Relaxed structures: Ag9In4 with Pt on 14 of 36 Ag sites and Sb on 5 of 16 In sites

The cell and atoms relaxed within their starting symmetry. The learned potential PET-MAD chose the sites of any additives.

The crystal (Ag22In11Pt14Sb5), relaxed in r2SCAN:
52
Lattice="9.8588 -0.045 0.042 -0.0452 9.8907 -0.004 0.0428 -0.0037 9.838" pbc="T T T"
Ag 6.446 0.031 0.076
Sb 2.96 3.311 0.109
Ag 3.373 9.851 0.124
Sb 6.778 6.403 0.166
Ag 0.987 1.036 1.087
Ag 8.767 8.801 1.057
Pt 4.9 7.869 1.356
Ag 4.971 1.845 1.625
Ag 4.975 4.807 1.714
Pt 1.685 8.121 1.69
Pt 7.891 1.682 1.859
Pt 7.909 4.68 1.93
Pt 1.92 5.087 1.985
Sb 0.133 3.158 2.829
In 9.582 6.638 2.937
In 2.932 0.131 3.147
In 6.412 9.575 3.07
Ag 6.49 6.615 3.422
Sb 3.464 6.801 3.389
Ag 3.416 3.331 3.48
Ag 9.584 9.785 3.511
In 6.385 3.254 3.748
Pt 1.435 7.979 4.723
Pt 4.675 1.29 4.803
Pt 8.595 2.057 4.894
Ag 1.555 4.95 4.944
Ag 8.434 4.964 4.962
Ag 1.637 1.912 5.102
Ag 8.251 7.873 5.194
Pt 5.374 8.43 5.367
In 6.079 6.017 6.325
Sb 6.895 0.559 6.377
In 3.746 3.458 6.378
Ag 0.042 9.875 6.399
Ag 3.332 6.721 6.53
In 3.024 9.595 6.495
Pt 6.45 3.27 6.556
In 0.362 6.736 6.896
In 9.672 3.164 7.047
Pt 1.928 4.714 7.875
Pt 8.113 5.235 7.894
Pt 1.931 1.685 8.05
Ag 8.071 8.232 8.121
Ag 4.849 1.547 8.215
Ag 5.024 8.237 8.219
Pt 4.913 4.845 8.655
Ag 1.051 8.885 8.814
Ag 8.948 1.018 8.908
In 6.98 3.123 9.47
In 2.973 6.645 9.584
Ag 9.844 3.583 9.847
Ag 0.077 6.37 9.817
